Relaxed structures from a DFT study of a Si dangling bond (backed by two Ge and one O) near the interface of HfO2/SiO2 on Si0.75Ge0.25(001) strained to Si

They can include metastable forms and reference structures, such as a clean host or a free molecule. Learned potentials proposed many of the starting structures, and made any amorphous part.

A reaction's end (Ge22H6Hf33NO130Si100, net moment 1 μB), relaxed in HSE06:
292
Lattice="10.8885 0 0 0 10.8885 0 1.0626 -0.3853 38.1647" pbc="T T T"
O 2.852 2.735 0.054
O 8.285 8.152 0.106
Si 4.043 3.844 0.248
Si 9.474 9.262 0.222
Si 1.586 1.754 0.342
Si 1.967 7.026 0.345
Si 7.225 6.966 0.416
Si 7.491 1.789 0.53
Si 9.118 3.531 0.519
Si 4.015 9.324 0.498
Si 0.222 8.117 1.516
Si 8.523 0.044 1.639
Ge 2.792 0.092 1.6
Si 5.671 2.772 1.618
Ge 8.299 5.369 1.744
Si 3.06 5.48 1.654
Ge 5.631 8.129 1.699
Ge 0.056 2.737 1.779
Si 4.303 1.385 2.964
Ge 1.547 4.195 3.014
Si 9.798 6.771 2.975
Si 1.499 9.494 2.989
Ge 7.04 9.62 2.998
Si 6.898 4.084 3.144
Si 4.311 6.777 3.14
Si 9.761 1.274 3.187
Si 5.608 0.035 4.378
Ge 2.925 2.727 4.366
Si 8.335 2.7 4.386
Si 0.188 5.494 4.439
Ge 8.405 8.141 4.355
Si 2.9 8.188 4.359
Si 5.643 5.467 4.514
Si 0.258 10.833 4.464
Si 6.977 1.369 5.736
Si 1.558 6.845 5.744
Si 1.583 1.354 5.8
Si 4.255 4.1 5.781
Si 9.714 4.074 5.761
Si 7.032 6.822 5.822
Si 4.274 9.536 5.757
Si 9.745 9.509 5.768
Si 2.962 0.034 7.149
Ge 8.353 -0.002 7.112
Ge 5.608 2.708 7.126
Si 11.086 2.72 7.135
Ge 2.899 5.476 7.144
Si 8.404 5.462 7.149
Si 5.647 8.185 7.146
Ge 11.065 8.137 7.159
Si 9.73 1.362 8.504
Si 1.531 4.095 8.522
Ge 6.992 4.114 8.521
Si 4.309 6.813 8.526
Si 7 9.53 8.536
Ge 1.565 9.56 8.526
Si 4.287 1.362 8.567
Si 9.715 6.787 8.579
Si 5.686 0.021 9.908
Si 11.027 -0.005 9.886
Ge 8.352 2.691 9.926
Si 2.938 2.787 9.871
Si 11.089 5.438 9.924
Si 5.622 5.463 9.919
Ge 2.958 8.168 9.936
Si 8.352 8.177 9.913
Si 1.544 1.39 11.102
Si 4.298 4.107 11.328
Si 9.696 4.107 11.259
Si 1.553 6.798 11.303
Si 6.975 6.825 11.256
Si 9.686 9.536 11.323
Si 4.37 9.556 11.264
Si 6.993 1.335 11.373
Ge 2.951 0.102 12.478
Ge 11.048 2.65 12.519
Si 5.649 2.724 12.731
Si 2.973 5.529 12.676
Ge 8.325 5.472 12.66
Ge 5.677 8.182 12.724
Si 11.085 8.172 12.651
Si 8.329 -0.033 12.77
Si 1.637 9.587 13.843
Ge 1.556 4.067 13.855
Si 4.278 1.325 14.048
Si 9.758 1.309 14.039
Si 9.731 6.845 14.049
Si 6.974 4.098 14.123
Si 4.231 6.902 14.163
Ge 7.028 9.514 14.323
Si 2.63 2.494 15.202
Si 10.9 5.201 15.196
Si 0.54 0.169 15.265
Si 8.695 2.963 15.286
Si 3.251 8.764 15.318
Si 5.839 5.749 15.422
Si 5.045 10.408 15.363
Si 8.244 7.824 15.605
O 1.559 1.367 15.707
O 9.797 4.095 15.76
O 7.058 6.742 15.866
H 0.765 5.805 16.314
O 8.155 2.202 16.631
O 3.049 3.287 16.557
O 11.187 10.243 16.676
H 5.279 -0.054 16.773
O 5.132 5.382 16.848
O 2.473 8.651 16.795
O 8.891 8.06 17.106
Si 1.274 9.362 17.643
Si 7.859 2.707 18.134
Si 2.583 3.376 18.096
O 6.465 3.525 18.068
O 1.064 3.979 18.222
O 10.039 5.912 18.161
Si 5.31 4.636 18.256
Si 9.789 7.5 18.34
O 11.218 8.253 18.35
O 9.22 3.47 18.621
O 2.659 1.905 18.734
O 3.819 4.21 18.764
Si 10.497 4.484 18.787
O 1.953 10.262 18.808
O 7.485 1.481 19.096
O 5.932 5.561 19.437
Si 2.046 0.749 19.655
O 9.024 7.747 19.781
O 11.43 1.249 20.033
O 6.654 10.071 20.123
Si 7.522 0.542 20.392
O 10.705 4.705 20.365
O 9.108 0.24 20.624
Si 6.364 5.177 20.949
O 2.905 0.573 21.008
Si 10.38 1.017 21.208
O 7.805 4.529 21.245
Si 9.188 7.977 21.376
Hf 5.986 8.785 21.436
O 5.26 4.155 21.588
O 6.353 6.647 21.657
O 7.044 1.215 21.774
O 3.233 5.759 21.83
O 10.339 8.938 21.79
Hf 9.699 4.453 21.97
O 10.023 2.401 22.053
O 4.145 8.226 22.055
O 9.305 6.563 22.223
O 7.834 8.541 22.186
O 2.832 3.148 22.323
Si 3.871 4.366 22.347
O 1.548 7.705 22.312
O 11.047 0.275 22.488
Si 3.005 7.186 22.534
O 5.415 10.244 22.724
Hf 3.113 1.034 22.912
O 11.261 4.799 23.304
Hf 0.691 9.234 23.29
O 2.589 9.96 23.44
Hf 7.56 6.62 23.472
Hf 6.564 0.845 23.662
O 4.869 1.922 23.72
O 1.574 1.819 23.88
O 3.828 4.592 24.005
O 6.454 4.997 23.987
Hf 10.425 1.541 24.098
O 8.839 4.857 24.103
O 8.393 1.976 24.155
O 3.335 7.202 24.207
O 5.868 7.594 24.209
Hf 1.829 3.828 24.329
Hf 4.438 9.185 24.275
O 11.449 7.826 24.821
Hf 10.41 6.029 24.878
O 8.71 7.43 24.933
O 10.632 10.612 24.891
O 6.209 10.15 25.041
Hf 5.027 5.908 25.149
O 3.7 0.325 25.234
Hf 7.487 3.6 25.171
O 10.99 3.058 25.415
O 1.359 5.479 25.611
O 6.557 1.672 25.673
Hf 4.52 2.18 25.853
O 2.698 3.005 26.05
O 5.572 4 26.096
Hf 2.143 7.31 26.167
O 3.696 8.767 26.18
O 6.684 6.263 26.49
O 3.74 6.016 26.67
O 8.602 9.759 26.672
O 9.773 5.992 26.758
Hf 6.822 -0.245 26.895
Hf 8.291 7.571 26.929
Hf 10.521 10.423 26.943
O 1.448 0.768 27.023
O 1.271 9.115 27.033
O 7.973 3.744 27.069
Hf 3.012 10.464 27.065
O 9.921 1.449 27.204
Hf 0.926 2.706 27.31
O 4.679 0.902 27.506
O 6.493 8.824 27.709
Hf 6.499 4.911 28.052
O 1.928 6.892 28.227
O 9.964 7.924 28.176
O 7.248 1.135 28.332
O 10.374 3.906 28.358
Hf 8.862 2.49 28.536
O 2.227 3.776 28.483
O 4.895 3.682 28.636
Hf 3.367 5.46 28.653
O 8.014 6.165 28.704
Hf 9.946 5.851 28.897
O 5.205 6.396 29.004
O 2.759 9.709 29.034
O 10.609 10.319 29.028
Hf 0.817 8.501 29.134
Hf 5.584 1.878 29.352
O 0.905 1.859 29.53
Hf 5.763 8.332 29.532
O 7.285 3.454 29.567
O 5.394 10.478 29.805
O 3.72 1.502 30.056
O 11.05 6.925 30.271
O 9.247 1.853 30.427
Hf 2.344 2.96 30.362
O 2.883 5.095 30.542
O 7.372 8.226 30.525
Hf 10.877 0.473 30.741
Hf 3.6 10.364 30.674
O 9.535 4.625 30.921
O 4.404 8.471 31.041
O 0.882 9.343 31.045
O 5.846 2.482 31.404
Hf 7.918 3.223 31.554
O 1.942 0.825 31.758
O 1.055 3.667 31.834
Si 10.573 4.474 32.136
Si 7.706 8.405 32.09
O 3.503 3.37 32.231
O 7.078 4.912 32.242
Hf 11.147 7.849 32.301
O 9.868 0.094 32.447
O 2.386 7.196 32.426
O 9.158 7.833 32.354
O 7.457 9.943 32.494
Hf 2.502 5.164 32.62
Si 4.826 2.582 32.676
O 7.803 1.699 32.806
O 11.234 5.792 32.78
O 6.499 7.586 32.904
O 3.218 9.823 32.857
O 4.247 1.101 33.04
Si 8.402 0.242 33.094
Si 2.739 0.455 33.146
O 4.74 5.937 33.088
Hf 4.059 7.928 33.073
O 9.767 3.568 33.249
Si 6.385 5.933 33.243
O 5.435 3.281 34.018
O 11.171 8.722 34.083
O 1.918 0.762 34.463
O 2.489 5.231 34.577
O 8.235 0.056 34.721
O 7.197 5.855 34.655
Si 9.981 3.418 34.908
O 3.505 7.636 34.996
O 11.505 2.863 35.234
O 8.783 2.491 35.441
O 9.63 4.894 35.444
O 9.281 7.449 35.407
O 3.473 2.518 35.48
Si 5.095 2.778 35.547
Si 10.774 8.139 35.526
Si 1.947 1.93 35.598
Si 8.494 6.05 35.628
Si 2.496 6.475 35.603
Si 7.8 1.238 35.737
O 6.162 1.515 35.685
O 11.875 7.007 35.848
H 5.144 8.963 36.289
H 5.669 10.477 36.749
O 5.444 3.76 36.794
H 6.71 9.214 36.783
O 10.82 9.194 36.784
N 5.739 9.476 36.946
O 1.869 1.222 37.046
O 2.868 5.889 37.07
O 7.848 6.001 37.112
O 8.065 0.738 37.239
H 10.669 3.587 37.362
O 4.001 7.896 38.055

A reaction's end (Ge22H6Hf33NO130Si100, net moment 1 μB), relaxed in HSE06 under constraints:
292
Lattice="10.8885 0 0 0 10.8885 0 1.0626 -0.3853 38.1647" pbc="T T T"
O 2.848 2.733 0.1
Si 4.04 3.84 0.24
O 8.289 8.127 0.156
Si 9.469 9.244 0.223
Si 4.018 9.32 0.184
Si 1.586 1.732 0.331
Si 1.933 6.987 0.307
Si 7.198 6.958 0.416
Si 7.501 1.794 0.501
Si 9.133 3.554 0.506
Ge 2.823 0.014 1.489
Si 0.219 8.102 1.521
Si 8.501 0.031 1.639
Si 5.669 2.752 1.618
Si 3.044 5.47 1.649
Ge 5.551 8.164 1.591
Ge 0.056 2.729 1.774
Ge 8.29 5.367 1.752
Si 4.279 1.335 2.915
Ge 6.986 9.591 2.948
Ge 1.539 4.183 3.01
Si 9.788 6.765 2.98
Si 1.515 9.496 2.953
Si 6.898 4.069 3.143
Si 4.313 6.79 3.095
Si 9.75 1.268 3.178
Ge 2.918 2.696 4.345
Ge 8.37 8.14 4.339
Si 5.593 0.018 4.363
Si 8.332 2.692 4.426
Si 0.184 5.483 4.442
Si 2.898 8.181 4.36
Si 5.629 5.458 4.505
Si 0.252 10.817 4.457
Si 6.957 1.344 5.741
Si 1.552 6.835 5.747
Si 1.573 1.341 5.798
Si 4.24 4.08 5.767
Si 9.717 4.073 5.78
Si 7.02 6.81 5.82
Si 4.269 9.527 5.761
Si 9.724 9.498 5.756
Ge 8.343 -0.017 7.122
Ge 5.596 2.699 7.131
Ge 2.89 5.458 7.148
Si 2.952 0.021 7.157
Si 11.084 2.71 7.151
Si 8.392 5.454 7.163
Ge 11.05 8.128 7.158
Si 5.639 8.176 7.158
Si 9.721 1.35 8.514
Si 1.527 4.085 8.537
Ge 6.981 4.1 8.53
Si 4.301 6.798 8.533
Ge 1.552 9.548 8.531
Si 6.994 9.517 8.549
Si 4.277 1.352 8.576
Si 9.707 6.779 8.59
Si 5.677 0.011 9.919
Si 11.019 -0.016 9.898
Ge 8.343 2.68 9.938
Si 2.932 2.776 9.888
Si 11.081 5.428 9.937
Si 5.615 5.45 9.931
Ge 2.947 8.155 9.943
Si 8.345 8.166 9.93
Si 1.535 1.378 11.116
Si 4.293 4.097 11.344
Si 9.687 4.096 11.272
Si 1.546 6.787 11.315
Si 6.967 6.812 11.271
Si 4.36 9.544 11.273
Si 9.68 9.526 11.338
Si 6.984 1.324 11.385
Ge 2.944 0.091 12.491
Ge 11.04 2.639 12.532
Si 5.643 2.715 12.746
Si 2.966 5.521 12.689
Ge 8.316 5.459 12.677
Ge 5.669 8.172 12.735
Si 11.08 8.162 12.665
Si 8.322 -0.043 12.783
Ge 1.55 4.058 13.866
Si 1.631 9.577 13.857
Si 4.271 1.315 14.06
Si 9.75 1.299 14.053
Si 6.966 4.086 14.143
Si 9.726 6.834 14.061
Si 4.225 6.894 14.177
Ge 7.023 9.502 14.335
Si 2.626 2.488 15.217
Si 10.896 5.192 15.209
Si 0.533 0.159 15.279
Si 8.689 2.949 15.305
Si 3.245 8.756 15.334
Si 5.831 5.741 15.439
Si 5.04 10.4 15.376
Si 8.243 7.815 15.619
O 1.552 1.36 15.708
O 9.792 4.085 15.761
O 7.055 6.733 15.866
H 0.765 5.796 16.323
O 8.157 2.186 16.647
O 3.043 3.282 16.567
O 11.185 10.236 16.688
H 5.279 -0.061 16.783
O 2.469 8.648 16.807
O 5.121 5.388 16.862
O 8.891 8.053 17.113
Si 1.272 9.359 17.664
O 6.467 3.53 18.048
Si 7.856 2.706 18.15
Si 2.58 3.37 18.112
O 1.063 3.976 18.228
O 10.039 5.906 18.163
Si 5.311 4.635 18.27
Si 9.787 7.493 18.355
O 11.215 8.247 18.357
O 9.22 3.467 18.623
O 2.659 1.897 18.739
O 3.821 4.204 18.772
Si 10.497 4.481 18.804
O 1.953 10.261 18.82
O 7.465 1.491 19.115
O 5.939 5.555 19.445
Si 2.05 0.747 19.676
O 9.019 7.744 19.787
O 11.435 1.25 20.047
O 6.654 10.074 20.135
Si 7.521 0.544 20.41
O 10.707 4.707 20.376
O 9.112 0.249 20.613
O 2.913 0.572 21.023
Si 6.375 5.183 20.963
Si 10.378 1.021 21.22
O 7.814 4.528 21.244
Si 9.194 7.981 21.385
Hf 5.991 8.793 21.46
O 5.268 4.163 21.598
O 6.37 6.656 21.66
O 7.056 1.21 21.796
O 3.239 5.761 21.833
O 10.354 8.939 21.774
Hf 9.703 4.456 21.991
O 4.146 8.228 22.035
O 10.024 2.406 22.06
O 9.31 6.568 22.229
O 7.847 8.553 22.199
O 2.847 3.148 22.332
O 1.553 7.707 22.314
Si 3.878 4.372 22.359
O 11.033 0.274 22.5
Si 3.012 7.192 22.534
O 5.411 10.255 22.742
Hf 3.128 1.036 22.933
O 11.268 4.8 23.312
Hf 0.694 9.235 23.293
O 2.591 9.96 23.445
Hf 7.571 6.634 23.488
Hf 6.574 0.846 23.69
O 4.883 1.932 23.735
O 1.579 1.819 23.88
O 3.833 4.603 24.012
O 6.464 5.01 23.991
Hf 10.431 1.544 24.117
O 8.847 4.863 24.108
O 8.4 1.983 24.166
O 3.345 7.215 24.205
O 5.874 7.608 24.206
Hf 1.836 3.83 24.34
Hf 4.439 9.196 24.294
O 11.453 7.829 24.823
Hf 10.416 6.032 24.893
O 8.718 7.436 24.948
O 10.637 10.613 24.901
O 6.215 10.154 25.062
O 3.708 0.327 25.234
Hf 7.489 3.607 25.181
Hf 5.037 5.918 25.155
O 11.002 3.061 25.424
O 1.37 5.485 25.614
O 6.567 1.679 25.688
Hf 4.531 2.186 25.87
O 2.708 3.006 26.055
O 5.575 4.007 26.097
Hf 2.149 7.316 26.171
O 3.704 8.772 26.188
O 6.69 6.269 26.498
O 3.748 6.028 26.67
O 8.604 9.763 26.687
O 9.785 5.998 26.77
Hf 6.82 -0.253 26.927
O 1.459 0.77 27.029
Hf 8.297 7.578 26.953
O 1.28 9.121 27.036
Hf 10.524 10.426 26.954
O 7.978 3.755 27.074
Hf 3.02 10.466 27.08
O 9.928 1.454 27.208
Hf 0.939 2.709 27.329
O 4.688 0.899 27.513
O 6.5 8.824 27.744
Hf 6.508 4.921 28.07
O 1.932 6.896 28.222
O 9.975 7.934 28.185
O 7.257 1.138 28.347
O 10.384 3.915 28.363
Hf 8.869 2.501 28.538
O 2.244 3.787 28.483
O 4.907 3.683 28.646
Hf 3.378 5.473 28.652
O 8.03 6.169 28.71
Hf 9.965 5.863 28.913
O 5.214 6.404 29.018
O 2.794 9.689 29.037
O 10.625 10.328 29.033
Hf 0.839 8.513 29.137
Hf 5.589 1.872 29.371
O 0.927 1.875 29.518
O 7.3 3.468 29.575
Hf 5.763 8.341 29.586
O 5.396 10.485 29.818
O 3.728 1.503 30.072
O 11.079 6.947 30.276
O 9.27 1.873 30.428
Hf 2.363 2.979 30.37
O 2.883 5.126 30.533
O 7.397 8.222 30.532
Hf 10.899 0.495 30.739
Hf 3.6 10.351 30.703
O 9.551 4.656 30.917
O 0.936 9.374 31.039
O 4.449 8.506 31.13
O 5.869 2.473 31.413
Hf 7.938 3.242 31.558
O 1.936 0.873 31.763
O 1.08 3.699 31.826
Si 10.603 4.509 32.125
Si 7.748 8.408 32.096
O 3.542 3.42 32.207
O 7.058 4.91 32.248
O 9.213 7.864 32.345
Hf 11.208 7.881 32.31
O 9.905 0.106 32.446
O 2.422 7.25 32.472
O 7.496 9.952 32.481
Hf 2.549 5.233 32.613
Si 4.835 2.599 32.67
O 7.838 1.713 32.804
O 11.259 5.829 32.764
O 6.561 7.579 32.916
O 3.169 9.852 32.874
O 4.234 1.131 33.046
Si 8.433 0.25 33.083
O 4.738 5.989 33.147
Si 2.724 0.49 33.151
O 9.788 3.602 33.235
Si 6.387 5.946 33.252
Hf 4.091 8.011 33.255
O 5.434 3.299 34.018
O 11.186 8.697 34.124
O 1.899 0.802 34.464
O 2.388 5.126 34.577
O 8.275 0.073 34.711
O 7.179 5.821 34.672
Si 9.99 3.449 34.888
O 3.318 7.529 35.024
H 5.139 9.077 35.097
O 11.5 2.889 35.255
O 8.791 2.525 35.42
O 9.634 4.919 35.436
O 9.213 7.475 35.422
O 3.487 2.517 35.507
Si 5.106 2.785 35.539
Si 10.732 8.105 35.538
Si 1.946 1.962 35.597
Si 8.474 6.048 35.626
Si 2.354 6.357 35.615
Si 7.824 1.259 35.705
O 6.196 1.552 35.682
O 11.741 6.899 35.9
H 6.703 9.22 36.621
H 5.691 10.504 36.658
O 5.436 3.762 36.803
O 10.81 9.167 36.797
N 5.754 9.507 36.828
O 1.85 1.255 37.051
O 2.749 5.779 37.091
O 7.859 5.961 37.126
O 8.128 0.78 37.209
H 10.68 3.609 37.352
O 3.953 7.831 37.988
